Relaxed structures: Sb3W on amorphous HfSiO4

The learned potential PET-MAD made the oxide and the electrode by melting and quenching. DFT then relaxed the atoms toward forces of 0.1 eV/Å.

A periodic stack of oxide and electrode (Hf19O76Sb35Si19W12), relaxed in r2SCAN:
161
Lattice="10.5 0 0 0 10.5 0 0 0 26.9133" pbc="T T T"
O 4.03 0.078 0.117
Hf 5.77 3.34 0.056
Si 1.895 7.492 0.058
O 9.072 8.507 0.226
O 5.8 6.737 0.285
O 9.297 0.96 0.491
O 6.319 9.293 0.493
Si 5.491 0.153 0.809
O 1.821 8.882 0.897
O 4.205 4.703 0.98
Hf 2.388 0.488 1.274
O 9.162 6.265 1.38
O 2.16 6.47 1.44
Si 5.872 7.951 1.366
O 0.399 4.058 1.641
O 2.9 2.32 1.694
O 6.633 4.042 1.786
Hf 2.311 4.235 1.898
O 4.423 8.234 1.982
Si 9.512 1.046 2.112
O 5.463 0.556 2.337
O 7.048 7.731 2.409
O 0.628 0.821 2.501
Hf 9.216 4.425 2.561
Hf 8.896 8.266 2.584
O 8.777 10.204 2.635
O 8.978 2.443 2.697
Hf 2.542 7.93 2.814
O 2.83 10.011 3.088
Si 6.047 4.467 3.257
O 5.264 5.897 3.336
O 0.541 8.151 3.344
O 2.369 4.389 3.816
O 5.206 3.303 3.959
O 7.449 4.711 4.117
O 10.042 5.291 4.103
Hf 4.957 10.237 4.108
Hf 1.607 0.638 4.442
O 3.278 7.128 4.444
Si 4.893 6.908 4.612
O 8.882 8.214 4.57
O 5.464 8.418 4.61
Si 10.453 8.37 4.906
O 1.128 2.411 4.983
O 3.502 0.814 5.117
O 6.088 0.794 5.188
Si 2.016 3.751 5.287
O 0.554 9.788 5.392
Hf 4.99 2.386 5.711
Si 10.352 5.633 5.675
O 5.545 6.171 5.902
O 0.409 7.161 5.856
O 3.331 3.421 6.127
Hf 7.145 5.043 6.095
O 1.069 4.715 6.179
O 9.011 5.441 6.552
O 6.439 3.376 6.656
Sb 8.218 1.075 8.43
Sb 2.958 9.056 8.512
Sb 10.227 9.422 8.614
Sb 4.887 1.24 8.726
Sb 3.136 6.101 8.787
Sb 5.736 8.42 9.374
Sb 1.327 1.199 9.523
Sb 0.472 6.653 9.54
Sb 9.248 3.244 9.903
Sb 6.379 4.446 9.893
W 6.684 0.28 10.758
W 3.698 10.314 10.927
W 9.336 0.429 10.982
Sb 8.274 8.301 10.953
W 4.697 2.478 11.055
W 3.051 7.665 11.264
Sb 3.361 4.818 11.483
W 7.163 2.636 11.963
Sb 1.1 9.463 12.094
W 5.564 8.42 12.181
Sb 0.578 5.851 12.255
Sb 6.831 5.551 12.636
Sb 9.934 2.426 12.777
W 5.502 0.809 13.037
Sb 2.799 1.771 12.97
Sb 7.868 9.867 13.327
W 3.637 9.532 13.527
W 4.337 6.577 13.572
W 4.87 3.706 13.696
W 1.985 7.574 13.97
Sb 7.114 2.469 14.69
Sb 2.357 4.787 14.773
Sb 10.35 1.044 15.495
Sb 8.942 4.911 15.528
Sb 4.665 0.652 15.804
Sb 10.389 7.371 15.869
Sb 4.573 7.884 15.985
Sb 2.079 9.693 16.113
Sb 4.77 4.714 16.231
Sb 7.566 8.246 16.483
Sb 0.335 3.458 17.081
Sb 8.351 0.34 17.459
Sb 8.06 3.939 18.078
Sb 0.783 7.273 18.539
Sb 7.392 8.096 19.379
Sb 9.857 9.597 19.57
Sb 9.109 5.878 19.853
O 2.17 2.559 20.34
O 4.811 3.486 20.346
O 4.223 0.849 20.469
O 3.232 8.811 20.626
Si 3.726 2.361 20.67
O 7.474 2.988 21.287
O 2.037 6.376 21.484
Si 3.195 7.504 21.514
O 4.689 6.857 21.604
O 10.035 2.104 21.795
Hf 3.752 10.203 22.011
Hf 1.366 2.25 22.127
Hf 5.813 3.524 22.058
O 3.714 2.39 22.428
O 8.11 10.395 22.387
O 1.77 0.265 22.555
Hf 8.323 1.839 22.632
O 5.611 9.744 22.725
O 6.653 5.455 22.765
Si 1.378 5.741 22.839
O 1.59 4.149 22.892
Si 5.221 6.205 22.987
O 2.97 8.258 23.001
O 4.386 4.796 23.061
O 10.4 6.267 23.083
O 7.636 7.848 23.165
Si 7.142 9.374 23.163
O 6.236 2.03 23.39
Hf 8.521 6.074 23.596
O 8.638 3.943 23.816
O 2.366 6.074 24.13
O 3.702 0.059 24.19
O 4.818 7.161 24.244
O 1.599 2.144 24.329
Hf 3.304 3.757 24.411
Si 3.186 7.474 24.5
Hf 1.657 10.431 24.586
Hf 5.418 0.787 24.734
O 8.575 1.593 24.765
O 7.059 9.892 24.772
O 10.273 9.922 24.862
Si 8.705 3.149 25.238
O 2.22 8.537 25.328
O 4.471 2.452 25.386
O 8.639 6.354 25.532
O 4.937 4.827 25.596
Si 1.119 2.638 25.86
O 10.157 3.278 25.934
Hf 8.749 10.232 25.998
O 2.176 3.821 26.147
O 7.504 3.64 26.177
O 3.329 6.832 26.25
O 0.518 6.863 26.404
O 1.392 1.122 26.458
O 6.251 1.276 26.764
Si 4.539 5.846 26.791
Si 9.448 6.928 26.814

A periodic stack of oxide and electrode (Hf19O76Sb35Si19W12), relaxed in r2SCAN:
161
Lattice="10.5 0 0 0 10.5 0 0 0 27.7599" pbc="T T T"
O 9.393 3.566 0.055
Hf 1.863 9.299 0.061
O 3.979 9.949 0.079
Si 8.998 8.917 0.33
O 2.091 3.307 0.499
O 8.699 0.004 0.595
O 5.674 7.695 0.581
Hf 7.635 4.182 0.651
O 1.438 0.514 0.794
O 4.485 1.801 1.122
Hf 0.23 4.461 1.112
O 2.78 7.85 1.437
O 7.252 2.123 1.585
O 8.713 8.079 1.673
Si 7.711 0.536 1.754
Hf 4.801 8.93 1.808
Hf 2.356 1.845 1.865
O 6.377 10.137 1.938
O 5.977 4.508 2.037
O 8.884 5.141 1.97
O 0.656 6.384 2.234
O 0.592 2.933 2.47
O 3.372 10.308 2.636
Si 1.85 7.389 2.705
Hf 5.548 2.585 2.794
O 8.625 0.447 3.138
Hf 9.252 6.842 3.065
O 1.189 8.854 3.164
O 3.577 2.939 3.278
O 4.828 7.697 3.415
Hf 5.66 5.777 3.676
O 1.661 1.06 3.834
Si 2.228 10.014 3.755
O 7.384 6.578 3.879
O 2.475 6.685 4.048
O 5.687 1.173 4.112
Hf 10.264 2.162 4.192
O 8.498 2.978 4.301
O 8.92 8.499 4.348
O 6.088 3.908 4.534
Si 8.813 10.105 4.553
O 10.061 5.974 4.851
O 2.83 9.484 5.112
O 10.001 0.439 5.209
Hf 2.875 2.672 5.161
O 0.917 3.244 5.351
Si 7.405 3.395 5.42
Hf 3.84 7.816 5.51
Hf 7.087 7.943 5.543
O 7.494 10.026 5.507
O 5.489 6.525 5.568
O 3.184 4.472 5.734
Hf 1.534 5.581 5.811
Hf 5.699 0.657 5.99
O 5.358 9.049 6.149
O 3.914 1.489 6.273
O 8.12 4.579 6.257
Si 9.253 5.739 6.316
O 6.965 2.178 6.361
O 2.525 6.997 6.686
O 8.383 7.063 6.686
O 0.06 5.416 7.195
Sb 5.209 3.894 8.406
Sb 5.084 6.934 9.216
Sb 5.619 0.96 9.251
Sb 7.536 8.393 9.45
Sb 2.768 0.899 9.618
Sb 7.787 3.592 9.611
Sb 2.564 3.837 10.373
Sb 9.164 6.093 10.455
Sb 9.28 0.528 10.623
W 5.361 4.462 11.077
W 6.908 1.915 11.624
W 4.384 2.129 11.764
Sb 3.961 6.895 11.794
W 6.732 7.149 11.761
Sb 9.661 8.566 12.206
Sb 2.786 10.12 12.177
Sb 9.996 2.743 12.303
W 7.712 4.562 12.32
Sb 5.794 9.846 12.266
Sb 3.008 4.41 13.242
W 9.024 0.401 13.72
W 5.467 3.272 13.748
W 7.517 8.491 14.033
Sb 9.581 5.868 14.224
Sb 6.272 5.966 14.253
Sb 3.976 1.068 14.492
Sb 8.044 2.872 14.591
W 6.733 0.399 14.729
W 10.192 8.493 14.877
Sb 2.448 7.824 15.227
Sb 0.653 0.553 15.414
Sb 5.563 8.683 16.084
W 7.859 7.068 16.297
W 8.652 9.886 16.314
Sb 4.702 3.719 16.394
Sb 9.321 4.468 16.671
Sb 2.415 5.461 16.888
Sb 10.363 7.473 17.421
Sb 6.897 1.217 17.764
Sb 2.806 9.776 17.847
Sb 10.005 1.353 18.01
Sb 6.621 5.183 18.042
Sb 3.874 1.899 18.5
Sb 7.263 8.642 18.573
Sb 3.977 5.852 19.265
Sb 0.397 9.518 19.418
Sb 4.469 8.578 19.764
O 0.575 4.8 20.78
O 8.915 6.738 21.132
O 8.581 4.112 21.191
O 3.033 3.378 21.319
O 7.739 9.613 21.261
Si 9.643 5.306 21.429
O 5.538 0.729 21.816
Si 1.808 4.344 21.782
O 6.093 3.587 21.883
O 7.983 1.69 21.975
Si 7.098 0.337 22.096
Si 7.661 3.261 22.197
Hf 4.588 2.461 22.268
O 2.375 5.749 22.377
Hf 8.029 8.007 22.41
O 1.161 3.49 23.035
O 9.962 5.385 22.999
O 6.331 7.264 23.096
O 2.231 8.311 23.124
Si 2.39 6.778 23.606
O 7.337 10.147 23.61
O 2.455 1.315 23.665
O 7.995 3.62 23.754
O 3.675 3.518 23.944
O 9.327 7.756 23.877
O 5.67 2.006 24.138
Si 2.152 2.854 24.12
Hf 2.677 9.894 24.193
Si 9.999 6.331 24.285
O 3.897 6.625 24.275
Si 5.51 6.728 24.382
O 4.556 9.72 24.522
O 6.125 5.18 24.649
O 1.108 6.461 24.624
Hf 6.06 0.283 24.999
Si 7.665 4.527 25.043
O 8.908 5.551 25.287
Hf 4.982 3.438 25.545
O 1.67 3.194 25.618
O 5.94 7.514 25.719
O 1.961 9.547 25.891
O 7.024 3.572 26.247
O 4.177 1.746 26.308
O 3.73 4.555 26.566
Si 2.189 4.154 26.856
O 6.227 0.513 26.985
O 7.925 8.408 26.979
Si 6.701 7.347 27.16
O 1.145 5.304 27.271
O 7.234 5.858 27.442
Si 4.739 0.86 27.554
O 0.022 8.657 27.68
